Relaxed structures: Fm-3m Mg2Si(110) on Pbam Bi2Al4O9(010)

3 cells of Mg2Si(110) on 2 of Bi2Al4O9(010), with [1-1-2] along [100]; the film is strained by +3.7% and −0.6% in the plane and −0.5% along its normal. The learned potential PET-MAD placed the film on the substrate, for up to three pairs of terminations. DFT then relaxed up to 6 Å on each side of the interface, with the rest of the substrate held and the rest of the film rigid, and the same atoms of each slab alone.

The interface (40 Al, 20 Bi, 60 Mg, 90 O and 30 Si atoms), relaxed in r2SCAN+rVV10:
240
Lattice="0 7.6954 0 -11.3532 0 0 0 0 57.6" pbc="T T F"
Bi -5.781 1.95 6.778
Bi -0.104 1.95 6.778
O -9.682 2.85 7.024
O -4.005 2.85 7.024
O -6.915 3.17 7.952
O -1.239 3.17 7.952
Al -8.535 2.617 8.309
Al -2.858 2.617 8.309
O -11.284 0.734 8.535
O -5.607 0.734 8.535
O -8.466 0.828 8.598
O -2.789 0.828 8.598
Al -9.864 7.62 9.463
Al -7.089 7.638 9.472
Al -4.187 7.62 9.463
Al -1.412 7.638 9.472
O -9.002 3.442 9.78
O -3.326 3.442 9.78
O -8.489 6.432 9.841
O -2.812 6.432 9.841
O -11.327 6.534 9.925
O -5.65 6.534 9.925
Bi -11.226 2.687 10.667
Bi -5.549 2.687 10.667
Al -8.586 4.877 10.681
Al -2.91 4.877 10.681
O -9.907 0.922 11.018
O -7.085 0.934 11.009
O -4.23 0.922 11.018
O -1.408 0.934 11.009
O -7.122 4.781 11.708
O -1.446 4.781 11.708
O -9.967 4.856 11.799
O -4.29 4.856 11.799
Al -8.485 1.151 12.093
Al -2.809 1.151 12.093
Bi -5.738 6.415 12.066
Bi -0.061 6.415 12.066
O -8.523 2.782 12.72
O -2.846 2.782 12.72
O -5.677 2.746 12.854
O 0 2.746 12.854
O -8.515 0 13.408
O -2.838 0 13.408
Al -9.876 3.848 13.408
Al -7.154 3.848 13.408
Al -4.199 3.848 13.408
Al -1.477 3.848 13.408
O -5.677 4.949 13.963
O 0 4.949 13.963
O -8.515 4.905 14.114
O -2.838 4.905 14.114
Bi -5.677 1.285 14.746
Bi 0 1.285 14.746
Al -8.515 6.551 14.722
Al -2.838 6.551 14.722
O -9.932 2.874 15.078
O -7.098 2.874 15.078
O -4.256 2.874 15.078
O -1.421 2.874 15.078
O -9.932 6.722 15.789
O -7.098 6.722 15.789
O -4.256 6.722 15.789
O -1.421 6.722 15.789
Al -8.515 2.703 16.146
Al -2.838 2.703 16.146
Bi -5.677 5.132 16.122
Bi 0 5.132 16.122
O -8.515 1.058 16.753
O -2.838 1.058 16.753
O -5.677 1.102 16.905
O 0 1.102 16.905
Al -9.876 0 17.459
Al -7.154 0 17.459
Al -4.199 0 17.459
Al -1.477 0 17.459
O -8.515 3.848 17.459
O -2.838 3.848 17.459
O -5.677 6.594 18.013
O 0 6.594 18.013
O -8.515 6.638 18.165
O -2.838 6.638 18.165
Bi -5.677 2.563 18.796
Bi 0 2.563 18.796
Al -8.515 4.992 18.772
Al -2.838 4.992 18.772
O -9.932 0.974 19.129
O -7.098 0.974 19.129
O -4.256 0.974 19.129
O -1.421 0.974 19.129
O -9.932 4.821 19.84
O -7.098 4.821 19.84
O -4.256 4.821 19.84
O -1.421 4.821 19.84
Al -8.515 1.145 20.197
Al -2.838 1.145 20.197
Bi -5.677 6.411 20.173
Bi 0 6.411 20.173
O -8.515 2.79 20.804
O -2.838 2.79 20.804
O -5.677 2.746 20.956
O 0 2.746 20.956
O -8.515 0 21.51
O -2.838 0 21.51
Al -9.876 3.848 21.51
Al -7.154 3.848 21.51
Al -4.199 3.848 21.51
Al -1.477 3.848 21.51
O -5.679 4.946 22.093
O 0.001 4.951 22.101
O -8.512 4.897 22.195
O -2.841 4.898 22.196
Al -8.52 6.527 22.793
Al -2.837 6.53 22.791
Bi -11.347 1.338 22.923
Bi -5.679 1.313 22.869
O -9.911 2.896 23.21
O -7.103 2.872 23.18
O -4.256 2.878 23.177
O -1.426 2.899 23.198
O -9.912 6.72 23.89
O -7.114 6.723 23.868
O -4.249 6.732 23.853
O -1.441 6.727 23.882
Al -8.494 2.789 24.3
Al -2.849 2.805 24.274
Bi -5.679 5.064 24.255
Bi -0.008 5.108 24.291
O -5.684 1.136 25.048
O -2.83 1.196 25.013
O -11.351 1.139 25.086
O -8.522 1.174 25.05
O -2.928 4.192 25.307
Al -4.227 0.017 25.401
O -8.384 4.161 25.35
Al -7.129 7.688 25.426
Al -9.923 7.667 25.477
Al -1.432 7.686 25.464
O -5.666 6.698 26.137
O 0 6.671 26.161
O -2.87 6.874 26.343
O -8.497 6.82 26.381
Al -2.891 5.143 26.747
Al -8.473 5.087 26.81
O -9.775 4.561 27.914
O -4.193 4.825 27.947
O -1.61 4.829 27.904
O -7.223 4.723 28.051
Bi -5.704 6.232 28.373
Bi -11.282 5.861 28.65
Mg -8.484 3.721 29.216
Mg -2.89 4.622 29.467
Si -8.074 1.623 30.741
Si -0.508 4.295 30.837
Mg -5.343 1.706 30.927
Si -4.325 6.891 30.871
Mg -10.711 1.956 31.071
Mg -7.096 6.938 31.166
Mg -1.878 6.353 31.677
Si -0.535 0.496 33.029
Mg -7.253 3.06 32.961
Si -4.37 3.063 33.011
Mg -1.612 3.083 32.984
Mg -10.726 5.491 32.987
Mg -9.053 0.445 33.136
Si -8.048 5.61 33.141
Mg -5.223 5.573 33.112
Mg -3.462 0.585 33.174
Mg -10.961 1.785 35.289
Si -8.127 1.782 35.3
Mg -5.328 1.809 35.279
Mg -9.04 4.338 35.325
Mg -3.362 4.321 35.294
Si -0.542 4.336 35.254
Mg -7.12 6.915 35.321
Si -4.3 6.901 35.329
Mg -1.464 6.895 35.286
Mg -9.06 0.493 37.523
Mg -3.37 0.492 37.522
Si -0.538 0.493 37.522
Mg -7.154 3.057 37.522
Si -4.322 3.058 37.522
Mg -1.491 3.059 37.523
Mg -10.939 5.622 37.522
Si -8.107 5.623 37.522
Mg -5.276 5.624 37.523
Mg -10.939 1.774 39.745
Si -8.107 1.775 39.745
Mg -5.276 1.776 39.746
Mg -9.06 4.341 39.746
Mg -3.37 4.34 39.745
Si -0.538 4.34 39.745
Mg -7.154 6.905 39.745
Si -4.322 6.905 39.745
Mg -1.491 6.906 39.746
Mg -9.06 0.493 41.969
Mg -3.37 0.492 41.968
Si -0.538 0.493 41.968
Mg -7.154 3.057 41.968
Si -4.322 3.058 41.968
Mg -1.491 3.059 41.969
Mg -10.939 5.622 41.968
Si -8.107 5.623 41.968
Mg -5.276 5.624 41.969
Mg -10.939 1.774 44.191
Si -8.107 1.775 44.191
Mg -5.276 1.776 44.193
Mg -9.06 4.341 44.193
Mg -3.37 4.34 44.191
Si -0.538 4.34 44.191
Mg -7.154 6.905 44.191
Si -4.322 6.905 44.191
Mg -1.491 6.906 44.193
Mg -9.06 0.493 46.416
Mg -3.37 0.492 46.414
Si -0.538 0.493 46.415
Mg -7.154 3.057 46.414
Si -4.322 3.058 46.415
Mg -1.491 3.059 46.416
Mg -10.939 5.622 46.414
Si -8.107 5.623 46.415
Mg -5.276 5.624 46.416
Mg -10.957 1.759 48.651
Si -8.106 1.778 48.677
Mg -5.256 1.792 48.652
Mg -3.388 4.324 48.651
Si -0.537 4.343 48.677
Mg -9.04 4.357 48.652
Mg -7.173 6.889 48.651
Si -4.322 6.908 48.677
Mg -1.471 6.923 48.652
Mg -9.16 0.392 50.748
Mg -3.27 0.593 50.745
Mg -1.592 2.957 50.748
Mg -7.054 3.158 50.745
Mg -5.376 5.522 50.748
Mg -10.838 5.723 50.745
Si -0.538 0.491 50.871
Si -4.323 3.056 50.871
Si -8.107 5.621 50.871

The strained slab of Fm-3m Mg2Si(110) alone (60 Mg and 30 Si atoms), relaxed in r2SCAN+rVV10:
90
Lattice="0 7.6954 0 -11.3532 0 0 0 0 33.6" pbc="T T F"
Si -7.81 2.003 6.778
Si -0.241 4.568 6.778
Si -4.026 7.133 6.779
Mg -5.08 1.903 6.898
Mg -10.541 2.103 6.898
Mg -8.864 4.468 6.898
Mg -2.972 4.669 6.898
Mg -1.296 7.033 6.898
Mg -6.756 7.234 6.898
Mg -8.742 0.74 9.009
Mg -3.095 0.702 9.009
Si -0.242 0.721 8.969
Mg -6.879 3.267 9.009
Si -4.026 3.286 8.969
Mg -1.173 3.305 9.009
Mg -10.663 5.833 9.009
Si -7.811 5.851 8.969
Mg -4.957 5.87 9.009
Mg -10.632 2.008 11.233
Mg -4.989 1.999 11.233
Mg -8.773 4.564 11.233
Mg -3.063 4.573 11.234
Mg -6.848 7.138 11.234
Mg -1.204 7.129 11.233
Si -7.811 2.003 11.257
Si -0.241 4.569 11.257
Si -4.026 7.133 11.257
Mg -8.764 0.722 13.456
Mg -3.074 0.72 13.454
Si -0.242 0.721 13.455
Mg -6.858 3.285 13.454
Si -4.026 3.286 13.455
Mg -1.195 3.287 13.456
Mg -10.643 5.85 13.454
Si -7.811 5.851 13.455
Mg -4.979 5.852 13.456
Mg -10.643 2.003 15.678
Si -7.811 2.003 15.678
Mg -4.979 2.004 15.679
Mg -8.764 4.569 15.679
Mg -3.074 4.568 15.678
Si -0.242 4.569 15.678
Mg -6.858 7.133 15.678
Si -4.026 7.134 15.678
Mg -1.195 7.135 15.679
Mg -8.764 0.722 17.902
Mg -3.074 0.72 17.901
Si -0.242 0.721 17.901
Mg -6.858 3.285 17.901
Si -4.026 3.286 17.901
Mg -1.195 3.287 17.902
Mg -10.643 5.85 17.901
Si -7.811 5.851 17.901
Mg -4.979 5.852 17.902
Mg -10.643 2.003 20.123
Si -7.811 2.003 20.124
Mg -4.979 2.004 20.125
Mg -8.764 4.569 20.125
Mg -3.074 4.568 20.123
Si -0.242 4.569 20.124
Mg -6.858 7.133 20.123
Si -4.026 7.134 20.124
Mg -1.195 7.135 20.125
Mg -8.764 0.722 22.348
Mg -3.074 0.72 22.347
Si -0.242 0.721 22.347
Mg -6.858 3.285 22.347
Si -4.026 3.286 22.347
Mg -1.195 3.287 22.348
Mg -10.643 5.85 22.347
Si -7.811 5.851 22.347
Mg -4.979 5.852 22.348
Mg -10.661 1.987 24.583
Si -7.81 2.006 24.609
Mg -4.96 2.021 24.584
Mg -8.744 4.586 24.584
Mg -3.092 4.552 24.583
Si -0.241 4.571 24.609
Mg -6.877 7.117 24.583
Si -4.026 7.136 24.609
Mg -1.175 7.151 24.584
Mg -8.864 0.62 26.68
Mg -2.974 0.821 26.677
Mg -1.296 3.185 26.68
Mg -6.758 3.386 26.677
Mg -5.08 5.751 26.68
Mg -10.542 5.951 26.677
Si -0.242 0.719 26.803
Si -4.027 3.284 26.803
Si -7.811 5.85 26.803
